Relaxed structures: amorphous Ge22Sb9Te45Se24

A learned potential made each cell by melting and quenching, and DFT then relaxed it at 0 K.

A cell of the glass, with its volume free (Ge21Sb8Se23Te43), relaxed in r2SCAN+rVV10:
95
Lattice="14.6648 0 0 0 14.6648 0 0 0 14.6648" pbc="T T T"
Ge 6.364 13.731 0.37
Sb 2.552 2.528 0.492
Te 6.604 1.657 0.619
Te 2.028 13.653 0.896
Te 13.156 12.417 0.966
Ge 14.602 2.585 1.243
Te 7.579 7.953 1.174
Sb 12.719 9.274 1.206
Te 12.159 6.387 1.356
Te 3.641 7.712 1.446
Te 4.463 10.401 1.372
Se 7.723 12.416 1.866
Se 13.621 0.82 2.595
Te 10.213 3.845 2.774
Te 3.519 3.331 3.015
Te 14.603 4.501 3.036
Te 6.512 6.261 3.049
Te 9.422 1.302 3.382
Sb 5.81 1.711 3.375
Se 4.554 14.062 3.35
Ge 6.361 12.584 3.789
Te 3.027 7.482 4.078
Te 9.164 9.796 4.16
Te 1.562 12.027 4.235
Te 0.339 8.178 4.25
Ge 14.307 2.272 4.364
Se 5.541 10.462 4.408
Te 8.765 5.453 4.505
Te 11.794 9.059 4.616
Te 11.735 13.018 5.306
Te 1.88 1.395 5.434
Ge 10.918 0.855 5.488
Se 7.672 13.489 5.579
Ge 9.434 11.861 5.736
Ge 0.956 10.126 5.928
Se 12.587 2.459 6.015
Te 11.569 6.633 6.03
Te 4.5 4.84 6.123
Ge 4.046 11.616 6.184
Te 0.553 13.814 6.164
Te 0.85 4.967 6.703
Te 7.317 7.773 6.953
Te 4.752 0.123 7.247
Se 2.895 9.645 7.152
Se 13.865 10.839 7.411
Te 6.647 3.769 7.531
Te 9.527 1.403 7.659
Te 13.643 6.874 7.829
Se 9.745 11.162 7.988
Ge 2.988 4.981 8.487
Ge 7.868 9.775 8.524
Ge 6.922 13.652 8.472
Se 13.108 14.196 8.614
Ge 14.095 3.749 8.816
Te 5.695 11.238 8.808
Sb 4.672 2.266 9.041
Se 9.698 5.237 8.998
Sb 7.086 6.125 9.278
Te 4.253 7.354 9.277
Se 11.886 8.617 9.432
Ge 11.224 0.7 9.484
Se 1.299 2.008 9.469
Ge 0.252 11.129 9.587
Se 1.736 12.969 9.985
Ge 0.149 0.088 10.176
Ge 10.36 7.026 10.32
Se 1.228 9.106 10.258
Ge 6.097 0.47 10.528
Te 0.497 5.523 10.632
Se 11.707 2.618 10.84
Se 10.378 13.607 10.79
Te 8.29 8.666 10.922
Se 13.178 11.311 11.232
Se 7.807 1.984 11.485
Sb 13.603 8.723 11.586
Te 4.457 4.119 11.989
Te 4.101 6.857 12.006
Te 3.938 0.416 12.141
Se 11.568 5.952 12.106
Sb 1.619 3.542 12.221
Ge 9.034 0.169 12.29
Se 14.206 0.047 12.53
Ge 12.414 1.575 12.855
Te 7.576 12.793 12.865
Te 3.922 10.791 13.256
Te 10.936 9.532 13.572
Sb 0.614 11.884 13.67
Te 8.149 6.138 13.862
Ge 4.096 13.302 14.044
Se 10.499 0.751 14.149
Ge 10.599 6.871 14.059
Se 13.059 3.406 14.197
Te 10.771 12.441 14.322
Te 0.554 9.138 14.544
Te 1.753 5.21 14.596

A cell of the glass, with its volume free (Ge22Sb10Se24Te45), relaxed in r2SCAN+rVV10:
101
Lattice="14.9674 0 0 0 14.9674 0 0 0 14.9674" pbc="T T T"
Ge 7.789 9.518 0.157
Te 0.695 3.551 0.251
Te 0.378 11.179 0.282
Se 8.723 11.701 0.465
Ge 7.755 2.612 0.732
Te 2.554 6.958 0.977
Ge 10.803 0.653 1.068
Se 8.393 0.352 1.226
Te 9.586 4.312 1.296
Te 11.586 9.983 1.263
Ge 4.045 9.106 1.381
Te 2.522 14.826 1.497
Te 12.92 5.909 1.569
Te 2.753 11.468 1.748
Te 5.676 3.401 2.136
Te 8.046 8.02 2.273
Te 1.745 2.371 2.511
Ge 12.624 8.159 2.821
Sb 5.295 14.947 2.828
Sb 12.423 13.136 2.937
Se 11.821 0.664 3.235
Te 5.653 12.141 3.243
Te 14.826 9.381 3.323
Te 5.452 8.307 3.514
Sb 9.638 10.053 4.176
Ge 6.731 3.017 4.492
Te 12.49 4.009 4.452
Te 14.807 13.314 4.596
Te 1.5 5.645 4.844
Te 3.484 0.401 4.984
Te 7.602 0.625 4.952
Te 11.246 7.896 5.047
Ge 3.575 12.449 4.99
Te 8.49 4.902 5.191
Te 3.142 9.414 5.153
Te 10.754 12.608 5.466
Sb 0.641 8.171 5.734
Te 14.23 2.32 5.79
Se 7.715 10.008 5.897
Sb 10.443 2.951 6.185
Te 4.792 3.467 6.16
Ge 13.158 12.537 6.443
Ge 5.463 0.783 6.882
Sb 14.881 4.769 7.034
Se 5.978 7.727 7.001
Se 5.19 12.492 6.979
Se 1.587 11.839 7.522
Ge 4.253 9.376 7.686
Te 13.205 10.292 7.79
Sb 7.114 4.646 7.882
Te 3.733 6.581 7.932
Te 11.311 4.79 8.147
Te 13.603 14.605 8.234
Te 10.962 0.433 8.415
Sb 7.935 10.17 8.511
Ge 3.46 12.943 8.524
Se 2.913 0.331 8.603
Se 9.316 12.406 8.576
Se 8.34 2.398 8.664
Te 1.875 4.103 8.954
Se 9.81 8.479 9.067
Ge 0.062 11.391 9.288
Ge 8.249 6.686 9.566
Te 13.609 7.063 9.664
Sb 10.523 2.916 10.115
Se 6.463 14.784 10.073
Ge 4.659 6.533 10.4
Ge 8.174 13.125 10.531
Se 14.169 13.3 10.46
Te 14.33 2.441 10.567
Te 5.232 3.978 10.621
Se 3.95 11.931 10.596
Se 6.511 7.892 10.831
Se 1.094 9.965 10.855
Te 2.619 0.564 11.167
Sb 0.097 5.099 11.333
Ge 14.083 8.803 11.539
Ge 4.753 14.006 11.531
Te 9.304 5.316 11.691
Se 7.31 11.208 11.698
Se 3.047 7.267 11.965
Te 12.153 10.446 12.163
Se 9.53 13.961 12.339
Ge 6.969 4.425 12.543
Te 13.077 0.905 12.634
Se 12.674 4.914 12.724
Te 1.125 12.768 13.132
Se 7.269 2.246 13.385
Te 2.81 3.532 13.413
Se 14.926 7.801 13.535
Se 8.985 8.24 13.495
Ge 7.81 12.728 13.482
Ge 3.745 5.94 13.869
Ge 11.264 8.748 13.934
Te 5.475 13.821 14.01
Te 0.54 0.388 14.061
Ge 12.834 6.807 14.089
Se 6.127 5.905 14.208
Te 5.401 9.587 14.189
Te 11.364 2.797 14.695
Te 11.891 13.602 14.881

A cell of the glass, with its volume free (Ge22Sb8Se24Te45), relaxed in r2SCAN+rVV10:
99
Lattice="14.7635 0 0 0 14.7635 0 0 0 14.7635" pbc="T T T"
Te 0.494 12.839 0.072
Te 12.162 10.027 0.303
Te 4.61 12.148 0.275
Te 14.171 1.805 0.366
Ge 3.134 3.704 0.811
Te 1.656 8.537 0.752
Sb 6.771 4.737 1.086
Ge 14.207 4.265 1.283
Te 8.14 11.025 1.256
Sb 9.811 1.905 1.557
Ge 8.608 8.499 1.563
Ge 0.701 0.042 1.822
Sb 2.02 11.137 1.849
Sb 12.492 12.4 1.801
Te 4.549 8.276 1.863
Ge 10.539 5.577 2.144
Se 8 0.157 2.192
Te 3.254 0.491 2.197
Se 1.48 4.838 2.315
Se 4.765 4.129 2.628
Se 6.917 7.346 2.762
Se 10.539 7.841 2.83
Se 12.477 4.443 2.972
Se 11.431 0.799 3.34
Te 8.796 3.959 3.329
Te 14.185 8.159 3.463
Te 14.393 10.997 3.622
Te 10.246 11.687 3.678
Ge 9.573 14.191 3.822
Se 14.666 13.996 3.857
Ge 3.011 13.186 4.048
Se 5.586 12.962 4.185
Te 3.607 9.329 4.344
Sb 2.908 2.114 4.83
Se 5.789 1.652 4.906
Ge 5.969 10.617 5.141
Te 14.69 2.678 5.152
Se 6.48 5.291 5.683
Te 3.014 6.146 5.851
Ge 14.243 8.254 6.012
Se 2.803 14.614 6.13
Te 8.602 0.045 6.165
Te 12.032 12.044 6.389
Ge 5.495 14.286 6.368
Te 11.552 4.919 6.467
Te 0.346 5.801 6.568
Ge 5.823 3.261 6.7
Te 1.22 10.149 6.657
Te 11.818 8.648 7.042
Se 4.827 11.043 7.386
Te 3.278 3.591 7.547
Ge 13.952 2.069 7.566
Ge 9.919 13.045 7.572
Se 14.359 14.525 7.689
Te 7.094 6.779 7.752
Se 8.776 10.956 7.776
Te 11.328 2.551 7.98
Ge 11.941 6.506 8.458
Sb 4.619 7.889 8.461
Te 6.901 2.079 8.767
Se 1.64 9.069 8.91
Ge 6.675 11.104 8.888
Te 12.889 11.195 8.979
Ge 4.312 1.906 9.503
Te 0.598 3.215 9.504
Ge 13.152 13.698 9.559
Se 3.217 14.52 9.59
Te 10.636 14.477 9.7
Te 14.182 6.343 9.948
Ge 1.411 11.269 10.061
Se 3.498 6.126 10.233
Te 10.049 6.283 10.194
Se 6.732 13.06 10.23
Te 6.65 8.873 10.273
Ge 11.412 3.991 10.658
Ge 4.472 13.18 11.086
Se 3.589 11.018 11.335
Te 13.64 2.194 11.427
Te 12.82 8.345 11.431
Se 7.162 5.03 11.628
Te 14.5 14.308 11.704
Se 4.035 2.653 11.818
Ge 4.808 4.945 11.818
Te 9.364 11.17 12.026
Sb 7.464 2.48 12.098
Se 10.095 2.549 12.11
Te 0.289 9.878 12.221
Te 1.06 5.77 12.719
Sb 12.06 11.767 12.842
Ge 2.438 8.144 12.9
Te 8.5 13.44 13.367
Te 4.744 14.376 13.384
Te 9.148 7.9 13.816
Te 6.421 10.435 13.807
Te 13.449 5.861 14.111
Te 11.14 14.136 14.129
Te 4.381 5.92 14.231
Te 9.885 5.291 14.381
Se 6.951 2.297 14.664

A cell of the glass, with its volume free (Ge22Sb10Se24Te45), relaxed in r2SCAN+rVV10:
101
Lattice="14.9365 0 0 0 14.9365 0 0 0 14.9365" pbc="T T T"
Te 14.507 10.034 0.06
Te 3.835 0.475 0.453
Se 7.019 2.943 0.466
Se 1.504 3.047 0.465
Se 6.645 6.615 0.508
Sb 10.491 7.873 0.733
Te 14.805 5.036 0.769
Te 10.018 0.012 0.921
Te 10.28 10.709 0.936
Sb 3.244 10.845 1.071
Te 14.202 13.634 1.054
Se 10.561 4.107 1.2
Ge 4.449 6.953 1.272
Sb 7.154 9.655 1.508
Se 12.872 7.491 1.729
Te 5.906 14.02 1.814
Te 3.703 4.676 2.414
Te 13.406 1.737 2.992
Se 8.937 7.969 2.957
Te 4.772 8.945 2.979
Te 2.944 12.873 2.95
Ge 13.725 9.503 3.085
Ge 11.088 0.543 3.19
Sb 0.18 12.29 3.357
Se 8.391 2.876 3.572
Se 1.026 8.495 3.629
Te 7.316 11.615 3.596
Ge 9.828 10.242 3.817
Te 11.711 12.956 3.789
Te 4.845 1.009 4.307
Sb 14.927 5.243 4.263
Te 1.665 2.945 4.587
Te 5.424 5.367 4.588
Te 12.494 3.823 4.666
Ge 6.453 2.879 4.919
Te 12.206 8.815 5.25
Sb 9.851 1.639 5.366
Se 8.436 14.367 5.525
Te 9.083 5.914 5.838
Te 0.466 13.972 5.827
Ge 1.194 8.287 6
Ge 12.878 13.105 6.109
Te 7.737 8.388 6.188
Te 3.602 11.289 6.355
Sb 14.804 1.883 6.475
Te 3.745 8.278 6.625
Te 3.811 5.324 6.766
Ge 13.153 10.653 6.812
Te 6.32 11.256 6.755
Te 0.02 6.197 6.973
Ge 7.018 0.313 7.213
Se 0.549 10.282 7.166
Te 4.467 14.771 7.178
Te 7.273 2.896 7.414
Se 11.877 14.878 7.433
Te 9.749 11.283 7.511
Te 11.193 5.79 7.56
Te 1.907 2.115 8.405
Ge 10.356 13.51 8.726
Ge 7.246 8.121 8.785
Te 11.853 10.308 9.023
Se 7.988 14.296 9.282
Se 6.424 5.965 9.418
Sb 3.301 11.213 9.491
Te 10.254 4.141 9.566
Te 6.173 10.463 9.58
Te 0.023 13.332 9.565
Te 4.318 13.797 9.887
Se 13.203 1.946 10.096
Se 9.252 8.104 10.055
Ge 0.434 0.894 10.159
Te 2.425 7.662 10.409
Ge 8.562 5.885 10.559
Te 0.15 9.156 10.77
Sb 7.877 1.362 11.062
Ge 10.913 13.455 11.133
Se 0.687 4.426 11.837
Te 13.348 12.774 11.904
Te 9.326 11.627 12.02
Te 10.407 0.896 12.128
Ge 13.568 3.219 12.056
Te 4.389 3.3 12.235
Se 3.297 11.109 12.293
Se 1.326 0.615 12.358
Se 6.138 8.708 12.367
Ge 3.798 8.8 12.387
Se 12.004 4.913 12.634
Se 11.614 8.69 12.707
Se 8.381 5.404 12.817
Se 6.686 14.868 12.835
Ge 1.966 2.836 13.016
Ge 6.008 6.203 13.051
Sb 14.08 7.915 13.111
Ge 11.586 11.055 13.418
Ge 5.594 1.731 13.974
Se 13.26 1.866 14.01
Te 1.049 12.334 14.231
Te 2.74 7.25 14.25
Ge 9.332 2.413 14.634
Ge 12.507 3.983 14.823
Te 5.635 11.958 14.847

A cell of the glass, with its volume free (Ge22Sb8Se24Te45), relaxed in r2SCAN+rVV10:
99
Lattice="14.7326 0 0 0 14.7326 0 0 0 14.7326" pbc="T T T"
Se 2.464 4.718 0.365
Sb 12.546 3.262 0.605
Se 13.42 6.297 0.583
Te 12.174 0.32 0.703
Sb 9.161 5.703 0.82
Te 1.388 0.713 0.869
Te 11.044 11.78 0.999
Te 5.993 9.577 1.145
Te 6.232 14.59 1.345
Te 6.796 4.201 1.583
Ge 2.213 8.559 2.027
Te 11.021 9.159 2.033
Se 2.813 10.864 2.178
Se 10.765 3.945 2.334
Te 7.718 1.608 2.869
Te 14.267 2.969 2.936
Sb 1.89 5.154 2.955
Se 3.794 7.128 3.036
Se 14.235 12.877 3.027
Ge 2.708 1.087 3.171
Te 14.655 8.655 3.295
Ge 10.418 12.317 3.425
Ge 7.22 9.699 3.467
Te 4.514 13.866 3.548
Te 3.949 3.321 3.6
Ge 0.903 11.063 3.594
Te 8.752 7.473 3.656
Se 8.113 11.895 3.934
Se 10.755 14.567 3.96
Te 7.093 5.281 4.335
Te 12.921 4.987 4.411
Te 11.829 10.714 4.989
Ge 6.783 14.574 5.052
Te 5.185 9.691 5.17
Te 1.228 0.996 5.401
Ge 14.115 13.604 5.398
Te 9.784 2.898 5.832
Te 0.321 6.13 5.881
Ge 2.974 13.713 6.026
Te 1.202 11.567 6.182
Ge 11.391 13.83 6.267
Se 5.925 1.71 6.463
Te 3.848 5.396 6.639
Te 9.703 10.105 6.706
Te 5.768 11.917 6.702
Te 10.735 6.102 7.068
Te 11.786 1.623 7.279
Ge 8.102 1.632 7.387
Te 8.755 13.831 7.43
Te 6.389 5.027 7.659
Te 0.092 4.279 7.99
Se 13.467 9.245 8.019
Ge 11.23 8.451 8.083
Te 3.206 8.663 8.213
Se 3.565 14.198 8.319
Te 7.094 7.633 8.409
Ge 2.506 4.773 8.783
Se 12.424 13.342 8.917
Se 0.081 1.355 9.332
Ge 10.44 0.116 9.459
Te 10.611 4.833 9.487
Ge 2.344 0.955 9.726
Te 6.589 10.777 9.745
Sb 3.677 11.071 9.654
Te 8.142 2.521 9.881
Se 0.569 11.812 9.91
Se 3.578 3.03 10.039
Ge 13.008 10.69 9.997
Te 6.27 0.465 10.297
Ge 14.548 7.037 10.271
Te 2.574 7.009 10.364
Sb 8.51 6.604 10.641
Te 10.447 8.681 10.584
Ge 13.661 14.423 10.767
Te 9.229 12.142 11.094
Se 12.084 1.543 11.472
Se 14.172 8.922 11.944
Te 6.585 8.869 12.031
Ge 0.978 10.775 11.998
Te 2.741 14.436 12.012
Se 0.339 5.211 12.077
Se 3.275 10.224 12.114
Ge 7.594 13.937 12.103
Te 6.002 4.605 12.332
Se 11.405 12.643 12.51
Sb 12.094 6.578 12.998
Ge 11.062 0.181 13.135
Ge 0.168 14.287 13.056
Te 10.192 4.395 13.201
Se 5.96 12.643 13.272
Se 8.769 0.708 13.532
Sb 2.399 2.351 13.469
Te 5.223 2.411 13.826
Se 0.105 11.993 13.827
Sb 7.71 10.756 13.873
Te 10.309 8.531 14.078
Ge 0.812 6.175 14.181
Te 6.317 6.638 14.321
Se 1.91 8.292 14.392

A cell of the glass, with its volume free (Ge22Sb10Se24Te45), relaxed in r2SCAN+rVV10:
101
Lattice="15.0692 0 0 0 15.0692 0 0 0 15.0692" pbc="T T T"
Ge 15.066 1.51 0.088
Te 3.269 4.987 0.344
Te 11.199 9.286 0.373
Te 13.233 3.331 0.645
Sb 1.62 8.635 0.772
Sb 11.535 0.431 1.038
Te 7.325 10.902 0.955
Te 7.542 6.1 1.112
Se 10.63 12.995 1.109
Sb 8.124 13.633 1.114
Te 1.752 1.975 1.902
Ge 7.859 3.637 1.921
Se 14.817 10.015 1.949
Ge 5.155 5.512 2.052
Se 4.945 14.581 2.107
Ge 2.475 14.372 2.197
Te 11.544 6.313 2.423
Te 3.446 11.178 2.383
Sb 9.869 8.544 2.771
Ge 2.167 7.37 3.144
Se 9.721 2.761 3.161
Te 5.658 3.248 3.244
Sb 13.013 12.712 3.266
Se 0.91 5.35 3.49
Te 12.648 0.405 3.627
Se 4.508 7.169 3.605
Ge 1.256 10.634 3.669
Ge 4.877 12.97 3.976
Te 7.468 12.026 4.093
Ge 10.778 4.638 4.223
Te 11.931 9.329 4.549
Te 13.034 3.688 5.072
Se 1.611 8.7 5.071
Te 11.114 11.879 5.199
Te 0.054 12.361 5.189
Sb 14.371 6.24 5.331
Te 2.568 14.431 5.42
Te 3.221 3.217 5.521
Sb 0.88 1.677 5.893
Se 9.524 5.795 5.907
Te 4.842 0.927 5.979
Te 4.971 10.232 6.405
Te 7.633 13.547 6.441
Te 8.873 9.424 6.959
Se 6.819 3.371 7.088
Te 13.022 14.782 7.075
Se 10.328 2.043 7.179
Se 0.181 4.871 7.423
Ge 9.031 4.058 7.461
Ge 7.084 11.273 7.622
Te 4.167 6.263 7.723
Te 2.955 11.441 7.785
Sb 11.359 10.128 8.289
Se 1.062 1.706 8.527
Ge 1.817 5.99 8.738
Ge 13.85 1.351 8.953
Se 0.734 8.122 8.973
Ge 6.533 2.28 9.196
Se 10.698 12.457 9.189
Ge 12.967 13.222 9.171
Se 4.203 2.455 9.275
Te 12.25 3.471 9.335
Se 14.509 11.447 9.31
Te 7.463 14.938 9.449
Ge 2.601 9.49 9.523
Te 9.952 1.246 9.619
Se 9.151 5.153 9.62
Te 4.609 7.894 9.897
Sb 8.072 8.68 9.919
Se 7.328 11.217 10.013
Se 2.452 14.457 10.562
Te 10.777 8.661 10.7
Ge 7.712 3.672 10.884
Te 1.816 4.828 11.14
Sb 4.261 12.657 11.088
Te 13.539 14.916 11.072
Ge 4.109 3.544 11.358
Te 13.355 4.627 11.572
Ge 0.158 12.31 11.61
Se 5.959 5.021 11.841
Te 2.385 10.578 11.922
Te 14.549 8.298 12.527
Te 9.828 11.93 12.502
Ge 2.396 0.51 12.682
Se 10.756 1.526 12.77
Se 0.587 2.052 12.881
Te 7.873 8.127 12.938
Se 4.331 1.869 13.064
Ge 8.854 2.993 13.06
Te 7.959 13.83 13.221
Te 13.602 10.791 13.252
Ge 11.922 3.531 13.442
Te 3.588 6.948 13.365
Te 4.934 13.235 13.79
Se 10.014 4.911 13.903
Te 5.399 8.804 14.204
Ge 9.081 10.159 14.252
Te 2.145 13.638 14.424
Te 14.703 6.846 14.864
Te 7.364 2.029 14.977
Te 13.868 14.232 15.06
